Relaxed structures: amorphous Co75Ta15B10

A learned potential made each cell by melting and quenching, and DFT then relaxed it at 0 K.

A cell of the glass, with its volume free (10 B, 75 Co and 15 Ta atoms), relaxed in r2SCAN:
100
Lattice="10.4222 0 0 0 10.4222 0 0 0 10.4222" pbc="T T T"
Co 6.638 8.976 0.024
Co 0.877 5.664 0.11
Co 4.897 0.368 0.219
Co 5.476 4.767 0.378
Co 3.153 4.207 0.517
B 7.417 5.461 0.715
Co 9.744 1.416 0.785
Co 7.167 0.982 0.976
Co 7.461 3.382 0.98
Co 8.733 9.306 1.012
Co 0.956 3.452 1.248
Co 6.029 7.019 1.333
Co 1.984 8.103 1.407
Co 4.409 8.682 1.358
Co 10.196 7.398 1.567
Co 2.816 0.059 1.687
Co 9.456 5.185 1.695
Ta 4.963 2.507 1.812
B 8.045 6.806 1.901
B 4.858 0.136 2.233
Co 1.779 5.638 2.156
Co 6.64 9.385 2.326
Co 4.257 5.129 2.396
Co 0.366 9.64 2.366
Co 9.356 3.025 2.486
Co 1.111 1.442 2.672
Co 2.679 3.217 2.716
Ta 8.678 0.583 3.038
Ta 6.663 4.984 2.952
Co 3.492 7.159 2.993
Co 7.149 2.66 3.184
Co 8.77 8.422 3.181
Co 5.948 0.907 3.748
Co 8.926 6.108 3.704
Co 3.572 1.069 3.782
Co 6.75 7.366 3.837
Co 2.288 9.327 3.761
Co 0.509 4.421 3.87
Ta 0.799 7.262 4.009
Ta 4.789 8.994 4.12
Co 2.784 5.115 4.212
Co 4.541 3.362 4.264
B 1.58 0.668 4.613
Co 10.269 2.081 4.551
Co 8.728 3.871 4.603
Co 7.364 9.633 4.728
Co 10.25 9.799 4.754
Co 2.225 2.732 5.001
Co 5.014 6.039 5.096
Co 7.842 1.646 5.242
Co 6.438 3.449 5.452
Co 8.927 7.899 5.471
Co 7.421 5.797 5.617
Co 2.814 7.049 5.609
B 1.393 5.485 5.755
Co 9.789 5.674 5.8
Co 3.159 0.771 6.134
Co 1.782 9.305 6.074
Ta 5.687 0.586 6.279
Co 3.34 4.552 6.35
Co 0.679 1.055 6.422
B 9.331 2.208 6.447
Co 4.19 8.712 6.384
Co 0.566 3.699 6.531
Ta 6.488 8.003 6.534
Co 0.65 7.291 6.778
Co 8.407 3.965 6.898
Ta 8.501 10.312 6.886
Co 4.682 2.784 6.97
Co 6.017 4.741 7.327
Co 4.314 6.512 7.523
Co 2.421 2.585 7.582
Co 0.083 9.332 7.729
B 3.43 9.815 7.693
Co 7.537 2.096 7.808
Co 8.776 7.523 7.765
Co 2.031 5.756 7.948
Co 2.498 8.066 8.1
Co 1.813 0.343 8.297
Ta 9.81 5.33 8.36
Co 4.071 1.006 8.514
Co 6.365 0.129 8.645
Ta 10.216 1.985 8.598
B 7.432 8.779 8.607
Co 4.941 8.739 8.736
Co 3.943 4.402 8.768
Ta 6.32 6.552 9.134
Co 1.418 3.854 9.187
Co 7.583 4.397 9.227
Co 0.495 7.519 9.301
B 9.162 8.705 9.32
Co 8.563 0.21 9.411
Ta 5.735 2.609 9.433
B 8.132 2.192 9.878
Co 3.043 9.423 9.918
Ta 2.506 1.789 10.324
Co 9.547 3.772 10.302
Ta 3.437 6.659 10.256
Co 8.559 6.917 10.264
Ta 0.585 9.871 10.298

A cell of the glass, with its volume free (10 B, 75 Co and 15 Ta atoms), relaxed in r2SCAN:
100
Lattice="10.4348 0 0 0 10.4348 0 0 0 10.4348" pbc="T T T"
Co 8.634 4.744 0.002
B 7.08 6.333 0.087
Co 9.354 6.985 0.21
Co 1.929 3.439 0.287
B 10.338 3.441 0.439
Co 3.671 7.591 0.547
Co 6.717 0.607 0.569
Co 0.126 1.228 0.573
Co 4.229 3.641 0.931
Co 1.298 7.378 0.909
Co 4.603 9.862 0.949
Co 5.24 5.779 1.037
Co 6.717 3.24 1.197
Ta 2.792 1.213 1.376
Co 6.189 7.877 1.434
Co 0.229 5.222 1.506
Co 2.658 5.337 1.486
Ta 8.609 9.43 1.787
Co 0.788 9.641 1.913
Co 9.228 3.274 2.039
Co 7.955 1.454 2.173
Ta 7.881 5.628 2.156
Co 5.292 1.653 2.408
Co 2.914 8.683 2.531
Co 1.065 2.973 2.56
Co 9.804 7.331 2.638
Co 6.376 9.943 2.757
Co 5.517 4.303 2.936
B 5.817 6.493 2.948
B 4.16 10.214 2.976
Co 10.235 0.961 3.057
Co 3.442 3.193 3.214
Co 1.502 6.579 3.166
Co 3.913 6.068 3.3
B 2.003 4.628 3.504
Co 7.362 7.795 3.557
Co 2.329 0.83 3.654
Co 7.667 3.531 3.724
Co 10.071 4.929 3.713
Co 4.964 8.233 3.79
Co 1.058 8.89 3.996
B 8.651 6.412 4.248
Co 9.147 9.135 4.364
Co 5.172 0.348 4.581
Ta 7.89 0.974 4.552
Co 6.631 5.619 4.642
Co 5.61 2.705 4.67
Co 9.761 2.744 4.701
Co 1.7 3.085 4.956
Co 10.39 7.125 5.012
Co 2.763 7.317 4.97
Co 3.144 9.556 5.071
Co 6.749 9.242 5.311
Ta 3.943 4.683 5.407
Co 1.365 5.36 5.355
Ta 0.554 0.426 5.454
Ta 3.518 1.687 5.772
Co 8.913 5.004 5.819
Co 8.07 7.343 5.991
Co 7.364 3.271 6.077
Ta 5.181 7.288 6.314
Co 0.996 8.585 6.553
Co 8.826 9.829 6.6
Co 6.545 0.902 6.74
B 3.123 8.47 6.758
Co 4.822 9.8 6.802
Co 0.545 4.06 7.013
Co 6.521 5.28 6.986
Co 1.371 1.938 7.131
Ta 9.156 1.924 7.095
Co 5.265 3.225 7.105
Co 10.327 6.378 7.222
Ta 2.512 6.327 7.36
Co 2.557 10.222 7.597
B 4.591 5.267 7.711
Co 6.874 8.74 7.658
Co 4.351 1.396 8.092
Co 8.556 4.038 8.132
Co 9.537 8.34 8.2
Ta 2.942 3.587 8.264
Co 0.375 0.03 8.371
Ta 8.07 6.413 8.421
Co 6.761 2.062 8.7
Co 3.823 8.454 8.705
Co 1.326 7.896 8.939
Co 0.219 2.715 9.043
Co 5.625 6.809 9.003
Ta 8.35 0.08 9.136
Co 5.73 10.165 9.062
Co 2.175 1.383 9.367
Ta 6.022 4.346 9.44
Ta 0.587 5.298 9.398
B 3.726 0.036 9.499
Co 3.401 5.64 9.671
Co 7.442 8.423 10.01
Co 8.525 2.453 10.125
B 5.367 8.485 10.059
Co 4.851 1.798 10.28
Co 10.171 9.129 10.332
Co 2.136 9.583 10.37

A cell of the glass, with its volume free (10 B, 75 Co and 15 Ta atoms), relaxed in r2SCAN:
100
Lattice="10.4305 0 0 0 10.4305 0 0 0 10.4305" pbc="T T T"
Co 4.848 7.096 0.149
Co 0.477 9.218 0.116
Co 8.722 0.166 0.176
Co 4.238 3.153 0.186
Co 7.096 6.359 0.315
Ta 3.074 5.464 0.485
Co 0.326 1.789 0.691
Co 0.763 6.667 0.704
Co 4.544 0.934 0.883
Co 6.662 2.278 1.131
Co 2.715 8.091 1.171
Ta 8.835 7.944 1.349
Co 5.561 4.793 1.399
B 6.345 8.056 1.545
Co 2.638 2.312 1.722
Ta 2.061 10.375 1.868
Co 8.912 2.24 1.951
Co 7.222 10.249 1.978
Co 9.979 0.04 2.053
Co 8.094 4.369 2.135
Ta 0.875 4.019 2.303
Co 4.783 9.406 2.282
Co 4.741 2.837 2.535
Co 0.569 8.22 2.516
B 5.695 1.009 2.601
Co 7.191 6.396 2.723
Ta 4.542 6.953 2.693
Co 1.985 6.412 2.819
Co 9.818 5.891 2.887
B 8.907 9.389 3.231
Co 3.635 4.731 3.372
Co 3.859 0.755 3.537
Co 0.444 1.757 3.476
Co 7.054 2.379 3.479
Co 6.072 4.499 3.722
Co 2.625 8.726 3.723
Ta 6.81 8.509 3.812
Co 8.667 0.797 3.959
Co 2.522 2.767 3.99
Co 9.084 7.71 4.216
Co 0.262 9.758 4.287
Co 6.147 0.34 4.47
Ta 9.204 3.484 4.58
Co 1.18 4.938 4.582
Co 5.103 2.494 4.811
Co 7.962 5.611 4.807
Co 0.863 7.354 4.779
Co 5.545 6.402 4.87
Co 4.569 8.825 4.892
Co 1.997 0.707 4.958
B 9.9 5.868 4.999
B 2.969 4.236 5.27
Ta 3.14 6.668 5.509
B 6.736 3.765 5.615
Co 7.537 1.768 5.849
Co 8.398 9.565 5.78
Co 0.975 2.933 5.922
Co 4.092 0.313 5.971
B 10.429 8.755 5.989
Ta 10.013 1.007 6.218
Co 3.29 2.463 6.259
Co 6.6 7.942 6.28
Co 2.1 9.157 6.324
Co 4.647 4.55 6.366
Co 9.105 7.229 6.598
Co 6.884 5.53 6.78
Co 1.994 4.858 6.899
Co 10.061 5.021 6.892
B 5.095 6.499 6.908
Co 6.288 10.291 6.857
Co 5.602 2.469 7.114
Co 1.073 7.114 7.19
Co 4.351 8.608 7.36
Co 1.889 0.885 7.453
Ta 8.145 3.515 7.648
Co 10.348 9.259 7.889
Co 8.216 0.723 8.043
Co 7.906 8.735 8.027
Co 3.514 6.279 8.19
Co 0.424 3.015 8.305
Ta 4.263 0.676 8.442
Ta 3.121 3.46 8.469
Co 5.997 7.342 8.548
B 5.872 9.356 8.62
Co 8.15 6.016 8.66
Ta 5.524 4.984 8.949
Co 0.039 0.817 9.015
Co 1.292 5.551 8.99
Co 10.004 7.218 9.115
Ta 2.308 8.327 9.062
Co 6.054 2.501 9.273
B 9.136 9.026 9.569
Co 8.668 2.287 9.83
Co 6.514 0.429 9.858
Co 2.31 1.183 9.931
Co 7.057 8.713 10.222
Co 4.438 9.31 10.163
Co 7.376 4.121 10.287
Ta 9.705 4.704 10.294
Co 1.613 3.551 10.395

A cell of the glass, with its volume free (10 B, 75 Co and 15 Ta atoms), relaxed in r2SCAN:
100
Lattice="10.4413 0 0 0 10.4413 0 0 0 10.4413" pbc="T T T"
Co 9.812 1.727 0.075
B 4.003 5.085 0.178
Ta 0.447 6.978 0.163
Co 6.518 0.016 0.546
Co 3.143 7.259 0.525
Co 8.144 8.269 0.476
Ta 3.374 2.579 0.6
Co 10.118 9.625 0.656
Co 1.497 0.69 0.809
B 8.453 0.363 0.926
Co 8.441 5.972 1.055
Ta 3.941 10.064 1.116
Co 7.188 2.136 1.229
Co 5.221 3.874 1.167
Co 5.653 6.265 1.313
Co 1.001 3.13 1.359
Co 9.009 3.584 1.516
Co 2.879 5.241 1.781
Co 0.321 5.29 1.95
Co 1.931 8.871 1.996
Co 5.854 8.695 2.222
B 1.64 6.863 2.331
Co 9.564 1.358 2.381
Co 9.918 7.605 2.368
Co 7.027 4.397 2.461
Co 8.176 9.444 2.5
B 8.927 5.243 2.841
Co 6.442 0.41 2.943
Co 5.155 2.25 2.922
Ta 2.138 1.355 3.113
Co 3.229 3.506 3.164
Ta 7.371 6.947 3.215
Ta 3.884 7.409 3.19
Co 4.987 5.046 3.315
Ta 0.115 9.799 3.344
Co 7.73 2.456 3.715
Ta 10.151 3.49 3.837
Co 4.287 10.087 3.787
Co 1.804 5.302 3.883
Co 1.365 7.776 4.167
Co 9.946 6.225 4.268
Co 8.343 0.312 4.727
Co 7.942 4.865 4.666
Co 8.963 8.399 4.676
Co 6.233 8.815 4.717
Co 0.237 1.276 4.882
Co 3.822 1.848 4.944
Co 2.275 10.067 4.994
Co 1.8 3.215 5.102
Co 6.059 1.007 5.192
Co 5.927 3.42 5.181
Co 3.76 4.424 5.339
Ta 5.605 6.238 5.363
Co 3.761 8.168 5.634
Co 2.25 6.221 5.884
Co 8.48 2.862 5.95
B 1.84 8.324 5.957
Co 0.108 9.521 5.954
Co 10.413 4.818 6.074
B 0.176 2.791 6.167
B 7.027 4.656 6.413
Co 0.24 7.254 6.398
Ta 8.283 6.715 6.457
Co 4.379 10.278 6.53
Co 7.794 9.385 6.669
Ta 2.005 1.35 6.93
B 5.108 4.436 6.944
Co 5.684 8.196 7.028
Co 4.571 2.277 7.121
Ta 9.438 0.891 7.174
Co 4.087 6.177 7.313
Co 6.858 1.048 7.38
Ta 2.307 4.207 7.492
Co 2.036 9.36 7.554
Co 6.558 3.297 7.784
Co 8.577 4.539 7.858
Co 6.424 5.834 8.022
Co 10.32 3.086 8.061
Co 0.229 5.731 8.189
Co 2.106 7.017 8.429
Ta 9.939 8.566 8.436
Co 3.938 8.547 8.643
B 3.364 2.463 8.687
Co 7.22 8.255 8.701
Co 5.63 10.148 8.76
Co 4.524 4.105 8.944
Co 0.606 0.353 8.986
Co 8.222 2.353 9.047
Co 3.301 0.511 9.146
Co 8.657 6.445 9.173
Co 8.286 10.325 9.308
Co 1.473 2.498 9.498
Co 4.723 6.491 9.473
Co 5.571 1.922 9.663
Co 2.041 4.926 9.964
Co 1.916 9.08 9.978
Ta 7.08 4.369 10.083
Co 10.005 4.373 10.054
B 6.836 6.726 10.062
Co 5.562 8.359 10.44
